Relaxed structures: amorphous Y66Zr18Si9Hf7 oxide

A learned potential made each cell by melting and quenching, and DFT then relaxed it at 0 K.

A cell of the glass, with its volume free (Hf3O62Si3Y24Zr7), relaxed in r2SCAN+rVV10:
99
Lattice="11.0133 0 0 0 11.0133 0 0 0 11.0133" pbc="T T T"
O 4.292 8.144 0
O 1.434 9.05 0.137
O 8.759 9.027 0.721
O 10.617 2.827 0.79
O 5.291 3.447 1.015
Hf 6.756 1.993 1.224
Y 10.698 8.131 1.241
O 6.042 9.971 1.202
Zr 0.396 4.792 1.301
O 9.77 6.02 1.318
O 6.769 6.799 1.313
O 8.419 0.838 1.376
O 2.276 3.695 1.464
O 1.561 6.512 1.738
Y 2.107 10.688 1.688
Hf 5.249 8.172 1.774
Y 3.988 4.938 1.902
O 3.575 9.284 2.581
O 7.697 3.46 2.654
O 0.771 9.254 2.736
Y 7.946 9.81 2.672
Y 9.716 2.025 2.827
Y 8.148 5.762 2.834
O 3.37 0.995 2.87
O 4.303 6.793 2.948
O 0.696 1.001 3.061
O 6.196 1.38 3.113
O 0.083 3.991 3.232
Y 2.158 2.623 3.425
O 8.883 7.885 3.413
Y 2.275 7.772 3.514
O 6.109 8.889 3.663
Y 4.789 10.811 3.802
O 9.228 0.119 3.937
O 4.125 3.825 3.91
Zr 6.109 3.303 4.082
O 6.523 5.324 4.355
Y 0.409 10.367 4.595
O 9.362 2.6 4.952
O 0.243 8.169 5.035
O 9.152 5.593 5.059
Y 5.345 7.151 5.07
Zr 10.676 4.248 5.321
O 3.119 6.876 5.348
Zr 9.284 7.703 5.417
O 1.613 3.153 5.472
O 2.519 9.701 5.483
O 4.987 0.528 5.871
Zr 8.959 0.814 5.899
O 8.774 9.623 5.917
O 6.558 3.03 5.951
O 0.914 5.648 6.197
O 10.814 0.576 6.38
Y 3.013 4.852 6.35
O 7.43 7.303 6.401
Y 7.244 5.096 6.746
Y 1.604 7.83 6.714
O 5.066 8.616 6.752
O 5.099 5.659 6.885
Hf 3.819 10.326 6.998
O 10.374 3.646 7.244
Y 1.054 2.134 7.334
O 10.211 7.209 7.44
Y 7.104 9.408 7.425
O 7.809 0.578 7.545
Y 5.961 1.784 7.726
O 2.567 0.656 7.771
O 2.12 3.9 8.111
O 0.515 9.256 8.19
Y 0.243 5.311 8.434
O 2.501 6.627 8.364
O 5.343 10.829 8.369
O 7.326 3.509 8.476
Y 4.782 7.263 8.555
Si 10.307 8.314 8.646
O 3.362 9.211 8.77
O 8.899 9.06 8.906
O 4.692 3.081 9.086
O 6.544 6.001 9.282
O 9.295 4.955 9.507
O 6.455 8.749 9.525
Y 1.679 10.569 9.515
O 9.364 2.133 9.611
Si 8.52 3.561 9.59
O 1.033 1.971 9.684
O 10.596 7.411 9.98
Y 2.734 3.412 10.126
Zr 5.779 4.324 10.134
Zr 4.999 10.205 10.298
O 1.162 5.043 10.447
Y 8.011 7.198 10.444
Y 8.404 10.77 10.395
O 6.438 0.911 10.509
Y 2.309 7.145 10.533
Si 10.688 1.811 10.553
O 4.032 5.356 10.643
O 10.648 0.209 10.786
O 3.333 0.22 10.864
O 7.613 3.533 10.965

A cell of the glass, with its volume free (Hf2O65Si4Y26Zr7), relaxed in r2SCAN+rVV10:
104
Lattice="11.2548 0 0 0 11.2548 0 0 0 11.2548" pbc="T T T"
O 5.497 2.941 0.019
Y 10.858 8.928 0.035
O 7.141 10.123 0.044
O 9.004 4.67 0.229
Y 2.975 7.281 0.26
O 4.638 5.825 0.532
O 1.092 5.956 0.467
O 4.699 8.833 0.512
Y 0.513 1.417 0.775
O 9.421 7.432 0.849
Y 8.614 0.2 0.906
Y 7.438 3.335 0.976
Y 4.452 1.514 1.328
O 9.513 2.011 1.557
Y 10.499 5.612 1.561
O 10.83 10.545 1.715
O 2.355 1.281 1.787
O 6.704 1.403 1.943
Y 6.534 8.931 1.928
O 0.362 3.423 2.009
O 2.615 7.57 2.424
Y 4.568 5.132 2.51
O 6.663 4.601 2.655
O 7.993 10.391 2.844
O 4.231 2.981 2.982
O 5.266 10.375 3.012
O 5.234 7.332 3.247
Zr 10.144 2.719 3.279
O 9.287 4.646 3.337
O 2.481 5.099 3.295
Si 0.107 10.694 3.272
O 0.263 6.585 3.427
O 0.126 1.055 3.488
Y 2.106 2.812 3.455
Si 1.896 6.58 3.505
O 1.474 9.881 3.559
Zr 6.729 0.496 3.742
Y 3.571 9.143 3.791
O 7.53 8.088 4.039
O 8.237 2.226 4.245
Zr 7.418 4.214 4.451
O 10.428 10.081 4.489
Si 6.143 7.405 4.595
O 0.09 3.47 4.818
O 2.347 7.275 4.948
Y 10.357 5.594 5.061
Zr 8.679 9.279 5.224
O 5.367 0.842 5.25
O 2.328 1.448 5.35
O 6.526 6.036 5.337
O 7.717 11.057 5.494
O 5.334 8.41 5.612
Y 0.863 8.872 5.632
O 3.023 10.111 5.758
O 6.219 3.499 5.886
O 2.806 4.054 5.884
O 10.121 7.767 5.89
O 8.671 4.473 6.07
Y 4.341 2.532 6.221
Si 2.341 0.264 6.507
Y 8.725 1.655 6.458
Zr 1.018 3.29 6.651
O 0.457 5.353 6.72
Y 5.398 10.463 6.676
O 7.74 8.929 6.982
O 1.034 10.59 7.128
Y 2.678 5.899 7.259
O 3.684 0.421 7.524
Hf 7.008 4.58 7.546
O 1.578 1.553 7.628
O 10.453 2.476 7.59
O 1.351 7.822 7.595
O 9.583 11.204 7.624
Y 6.192 7.54 7.726
O 5.153 5.604 7.821
O 7.728 2.697 8.024
O 8.139 6.234 8.011
Y 10.543 6.862 7.97
O 1.972 3.993 8.35
O 4.745 2.835 8.422
O 4.469 8.974 8.526
O 6.484 10.944 8.597
Zr 11.152 0.738 8.686
Y 2.285 9.457 8.752
Y 8.442 9.887 8.964
Y 2.96 1.747 9.366
Y 6.304 1.716 9.518
O 10.673 5.259 9.455
O 9.771 8.19 9.487
Y 9.378 3.418 9.558
O 2.816 6.008 9.589
O 7.005 4.581 9.661
O 6.825 8.144 9.699
O 1.496 0.108 9.853
Y 4.685 4.63 9.985
O 0.071 2.461 10.114
Zr 1.33 4.616 10.205
Hf 5.446 9.772 10.201
Y 8.318 6.529 10.319
O 10.039 10.887 10.352
O 4.558 0.385 10.476
O 8.143 1.863 10.623
O 1.59 8.665 10.577
O 2.762 3.325 10.882

A cell of the glass, with its volume free (Hf3O60Si3Y24Zr6), relaxed in r2SCAN+rVV10:
96
Lattice="10.9343 0 0 0 10.9343 0 0 0 10.9343" pbc="T T T"
Y 10.709 1.772 0.064
O 4.424 3.008 0.119
Y 8.773 6.212 0.115
Zr 8.309 9.997 0.108
O 7.19 4.656 0.171
O 2.985 5.866 0.311
Y 2.028 10.105 0.614
Y 5.106 5.027 0.822
Si 4.72 1.613 0.912
O 9.314 0.319 1.197
O 6.267 1.396 1.295
O 1.191 0.904 1.507
Y 1.533 4.801 1.48
Y 7.918 2.773 1.645
O 10.287 5.778 1.632
Zr 5.263 8.61 1.636
O 7.078 9.573 1.679
O 10.241 2.751 2.047
O 0.592 9.29 2.18
O 3.926 1.589 2.329
O 5.272 6.787 2.252
O 3.334 9.298 2.356
O 3.659 4.37 2.688
O 6.413 4.081 2.84
Y 10.674 0.326 3.003
O 1.812 6.625 3.028
Si 10.431 3.282 3.536
O 0.812 4.246 3.589
Hf 1.753 8.587 3.567
O 5.543 9.365 3.617
Zr 7.351 10.618 3.623
O 8.396 1.445 3.677
Zr 4.907 2.96 3.663
O 9.192 9.752 3.677
Y 10.493 6.168 3.814
Y 3.868 0.033 3.876
Y 3.845 6.191 3.931
O 9.158 4.177 3.986
O 5.838 1.18 4.267
O 1.724 10.409 4.586
O 10.823 2.172 4.671
Y 7.205 5.153 4.75
O 3.395 2.092 4.978
O 8.748 6.846 5.09
O 0.492 7.795 5.129
O 3.16 8.026 5.15
Y 1.731 3.354 5.526
O 5.499 3.758 5.459
O 5.554 6.435 5.461
Y 9.679 9.128 5.643
O 7.403 9.847 5.611
Y 8.679 2.291 5.83
O 2.953 5.247 5.75
Y 5.605 8.584 5.751
O 4.543 10.451 5.951
O 0.309 5.122 6.328
O 9.566 0.369 6.499
Y 5.039 1.682 6.581
O 8.106 4.31 6.596
Zr 1.738 6.726 6.601
Y 2.581 9.939 6.673
Y 9.111 6.241 7.243
O 7.119 1.638 7.339
Y 4.653 5.128 7.268
O 0.542 9.88 7.429
O 1.462 2.403 7.52
O 8.986 8.494 7.673
O 2.981 8.093 7.788
Y 7.843 10.52 7.785
Hf 0.013 0.924 7.952
O 3.672 0.459 8.125
O 9.841 2.61 8.11
O 4.465 3.203 8.083
O 0.234 7.045 8.054
O 5.999 8.514 8.106
O 2.428 5.554 8.32
O 7.123 6.089 8.337
Y 0.457 4.343 8.559
Y 7.889 3.543 8.971
Hf 10.641 8.777 8.984
Si 6.252 7.208 9.12
O 9.495 5.168 9.272
O 4.838 6.37 9.288
Y 4.84 10.062 9.339
O 9.63 10.72 9.265
Y 2.965 2.181 9.393
O 1.189 0.661 9.64
Zr 2.866 7.119 9.708
O 6.868 10.609 9.762
O 1.362 8.476 10.148
O 1.208 3.511 10.465
O 8.685 2.491 10.598
O 6.744 7.646 10.619
O 9.42 8.342 10.574
O 4.043 8.642 10.781
O 3.987 0.49 10.904

A cell of the glass, with its volume free (Hf3O62Si3Y24Zr7), relaxed in r2SCAN+rVV10:
99
Lattice="11.205 0 0 0 11.205 0 0 0 11.205" pbc="T T T"
O 6.525 3.983 0.001
O 0.855 5.51 0.028
O 10.162 2.952 0.265
O 2.385 7.665 0.467
O 6.676 11.16 0.574
O 2.172 3.095 0.852
Y 10.223 9.46 1.01
Zr 4.265 6.985 1.12
O 9.293 0.364 1.334
O 1.049 10.373 1.326
O 10.228 7.219 1.465
Y 2.326 0.961 1.647
Y 7.941 7.042 1.606
Si 7.71 0.421 1.708
O 4.592 3.151 1.847
O 8.407 4.632 1.904
O 7.502 2.065 1.958
O 5.874 5.934 1.957
Zr 0.552 6.052 1.96
Si 3.073 3.745 2.064
Hf 6.422 4.049 2.084
Zr 9.958 2.351 2.164
O 2.956 5.384 2.239
O 11.141 4.275 2.613
O 4.08 8.205 2.654
O 0.36 1.402 2.77
O 6.98 8.611 2.786
O 7.551 11.052 3.239
O 2.588 2.959 3.435
O 10.221 9.581 3.418
O 3.129 11.113 3.389
O 1.162 7.172 3.584
Y 5.211 9.846 3.698
O 8.943 7.165 4.021
Y 0.965 10.47 3.958
O 9.438 2.705 4.094
O 6.689 3.792 4.132
Zr 8.337 9.14 4.147
Y 3.272 7.043 4.267
Y 0.592 3.147 4.519
Y 7.396 1.721 4.566
Y 8.783 4.948 4.558
O 5.489 0.607 4.87
Y 3.492 1.498 5.048
O 10.894 5.286 5.25
Y 10.861 7.485 5.194
O 1.23 0.939 5.329
O 4.184 8.733 5.317
O 4.701 6.022 5.459
O 6.801 9.421 5.486
O 1.249 9.026 5.882
O 7.34 5.827 5.962
O 4.157 3.279 6.051
Zr 5.848 4.413 6.074
O 9.466 9.222 6.122
O 8.531 0.607 6.226
O 1.343 3.338 6.565
O 9.068 3.855 6.603
Y 6.119 7.562 6.598
O 6.777 2.425 6.706
Y 6.037 11.122 7.001
O 3.757 0.413 7.088
Y 3.2 9.382 7.133
Si 9.054 10.487 7.054
Y 10.932 4.78 7.43
Y 0.841 1.276 7.491
O 10.629 7.069 7.584
Zr 8.638 2.335 7.686
O 10.418 10.96 7.79
O 5.25 5.104 7.926
O 5.179 9.152 7.932
Y 3.316 3.824 7.964
Y 0.289 9.011 8.005
O 7.898 10.266 8.161
O 10.572 2.589 8.419
O 7.209 7.432 8.66
O 2.272 8.031 8.742
O 1.914 10.654 8.674
O 1.601 4.979 8.75
O 2.056 2.175 9.068
O 5.599 0.226 9.23
Hf 3.588 0.806 9.167
O 4.512 2.589 9.38
O 7.927 2.632 9.55
O 9.889 4.99 9.516
Y 9.248 7.224 9.558
Y 5.974 5.904 9.799
Y 6.609 9.419 9.906
Hf 2.136 6.458 10.002
O 11.099 8.795 10.171
Y 0.704 3.495 10.295
O 3.864 5.715 10.522
Y 6.12 1.893 10.605
Y 1.972 9.582 10.73
O 7.946 6.058 10.839
Zr 8.635 4.148 10.856
O 3.328 0.127 11.049
O 5.485 7.843 11.023
O 8.402 8.711 11.138

A cell of the glass, with its volume free (Hf2O65Si4Y26Zr7), relaxed in r2SCAN+rVV10:
104
Lattice="11.3345 0 0 0 11.3345 0 0 0 11.3345" pbc="T T T"
O 9.585 10.437 0.007
O 5.231 3.184 0.088
Y 0.249 3.174 0.18
O 4.76 6.375 0.166
O 11.271 5.531 0.315
Zr 3.661 1.794 0.393
Y 5.625 10.52 0.606
O 7.503 7.211 0.742
O 2.686 3.738 0.833
Zr 8.907 1.165 0.967
O 4.258 8.891 1.18
O 1.54 7.535 1.325
Y 8.758 8.905 1.317
Y 8.789 5.257 1.398
O 9.747 3.164 1.518
Si 0.274 6.549 1.57
O 7.52 10.793 1.579
O 10.178 7.272 1.849
O 10.95 0.787 1.88
O 5.182 1.14 1.87
O 2.665 0.821 1.993
Y 5.75 6.75 2.119
O 6.838 4.867 2.365
O 8.1 1.637 2.941
O 0.612 5.648 2.906
Y 2.948 8.437 2.893
Y 2.589 4.576 2.972
O 3.783 6.34 2.993
Y 6.235 2.964 3.113
Zr 1.086 0.628 3.276
O 9.106 9.606 3.318
O 6.216 8.453 3.429
O 1.33 9.897 3.508
Y 10.033 2.47 3.622
Zr 4.215 0.787 3.669
O 0.943 2.759 3.746
O 3.956 2.975 3.847
O 9.262 4.677 3.802
Y 7.368 10.767 3.751
O 4.265 10.139 3.972
Y 10.801 9.353 4.481
O 10.846 0.484 4.601
O 5.939 1.099 4.669
O 2.504 0.766 4.862
Y 11.105 5.545 5.073
O 3.121 8.087 5.145
O 6.92 3.71 5.19
Si 8.395 4.402 5.167
Hf 5.297 8.503 5.23
O 1.906 5.009 5.308
O 10.549 7.492 5.428
O 8.392 0.079 5.703
Y 2.314 2.852 5.663
O 9.395 3.197 5.781
O 7.205 9.118 5.819
Y 2.656 10.142 5.906
O 8.305 5.741 6.021
O 5.212 6.745 6.156
O 0.486 9.889 6.492
Y 3.092 6.39 6.561
O 4.67 9.805 6.613
Y 7.236 1.877 6.695
Si 7.816 10.268 6.739
Y 10.545 0.381 6.772
O 4.042 4.215 7.092
O 0.65 2.08 7.196
O 3.341 1.734 7.302
Y 6.422 5.329 7.304
Y 9.307 7.342 7.316
O 10.726 5.44 7.395
O 9.109 9.762 7.589
O 6.849 11.091 7.757
O 9.035 1.365 7.99
O 1.86 7.565 7.954
Si 4.193 2.912 8.066
Y 10.015 3.4 8.092
O 7.785 3.698 8.122
O 2.564 10.731 8.164
O 5.668 2.301 8.28
O 7.444 6.937 8.341
Zr 0.797 9.193 8.504
Zr 1.806 1.224 8.707
Y 4.86 10.394 8.675
O 0.108 11.254 8.915
O 10.667 7.884 8.993
Y 0.473 5.977 9.329
O 5.549 4.93 9.372
O 4.56 8.423 9.422
O 3.335 2.999 9.463
O 0.231 3.804 9.511
Y 8.521 11.132 9.514
Zr 6.871 3.304 10.022
O 2.52 5.901 10.019
Y 6.389 7.414 10.116
O 6.821 9.718 10.255
O 1.435 9.363 10.425
O 4.332 0.319 10.545
Hf 3.969 4.745 10.701
O 1.711 1.423 10.775
O 7.512 1.42 10.789
O 10.218 1.547 10.77
O 8.185 4.437 10.828
Y 3.056 7.922 10.872
Y 0.312 11.092 11.228

A cell of the glass, with its volume free (Hf3O62Si3Y24Zr7), relaxed in r2SCAN+rVV10:
99
Lattice="10.9888 0 0 0 10.9888 0 0 0 10.9888" pbc="T T T"
O 8.744 3.045 0.137
Y 10.766 3.998 0.135
O 3.676 1.578 0.195
O 7.91 8.344 0.154
O 6.305 2.459 0.43
Hf 4.474 3.457 0.39
O 0.537 1.993 0.497
Zr 6.707 6.723 0.512
O 10.664 8.784 0.52
O 8.903 10.907 0.461
O 2.492 4.101 0.582
Zr 2.361 6.128 0.75
O 6.043 10.448 0.707
O 0.385 6.056 0.795
O 2.862 8.178 0.813
O 8.503 5.785 1.137
O 5.774 4.944 1.326
Zr 1.366 9.491 1.507
Y 9.813 1.39 1.816
Zr 7.644 3.79 1.809
Hf 7.686 9.598 1.845
O 3.392 10.44 1.835
Y 2.172 1.727 2.063
Y 5.238 0.935 2.167
O 6.373 7.82 2.211
O 4.183 2.923 2.524
O 9.639 3.592 2.513
Y 10.137 6.755 2.483
O 0.568 0.087 2.558
O 3.22 6.267 2.627
Y 4.354 8.458 2.642
O 7.117 2.196 2.922
O 8.779 8.308 3.035
O 0.754 8.231 3.077
O 8.836 10.902 3.094
O 6.252 10.255 3.319
O 1.339 3.084 3.486
Y 4.747 4.852 3.635
O 7.157 5.079 3.747
O 3.163 0.753 4.187
O 10.895 5.967 4.338
Y 10.341 9.781 4.293
O 3.132 8.938 4.377
Y 1.936 6.704 4.535
O 5.041 7.036 4.535
Y 7.304 7.372 4.472
Y 7.494 0.804 4.611
Y 10.617 3.787 4.604
Si 2.737 10.409 5.002
Y 2.547 2.619 5.297
O 8.7 2.69 5.361
O 5.467 3.506 5.353
O 3.099 4.855 5.38
O 1.205 10.405 5.548
Zr 7.35 4.117 5.569
O 9.222 8.421 5.64
O 9.165 0.013 5.831
O 0.573 2.389 6.027
O 8.141 5.984 6.1
O 6.339 0.071 6.282
Y 4.348 8.154 6.309
O 3.64 10.289 6.391
O 1.576 7.701 6.451
O 6.485 8.132 6.533
O 10.803 4.892 6.765
Y 10.382 7.07 6.832
Y 10.013 1.461 7.168
Y 7.961 9.691 7.176
O 3.589 2.25 7.285
Y 4.422 4.241 7.369
O 6.606 4.543 7.463
Hf 4.958 0.638 7.646
Zr 7.038 6.551 7.779
Y 1.721 9.667 7.751
O 4.794 6.508 7.902
O 9.136 3.31 8.144
Si 10.498 4.234 8.197
O 8.599 7.715 8.24
O 0.49 0.432 8.49
O 6.308 1.856 8.534
O 3.419 8.5 8.66
O 3.288 0.115 8.813
O 10.887 8.716 8.782
O 8.876 10.975 8.753
O 5.814 10.245 8.913
O 0.629 3.347 8.983
Si 4.006 7.106 9.238
O 10.239 5.441 9.262
Y 7.205 3.625 9.429
Y 1.988 1.674 9.594
O 4.861 4.065 9.553
O 7.333 5.878 9.699
O 2.852 6.136 9.761
Zr 10.476 10.317 9.986
Y 7.161 0.509 10.112
Y 9.601 7.265 10.206
O 5.074 7.493 10.414
Y 4.053 9.958 10.49
O 1.471 10.547 10.706
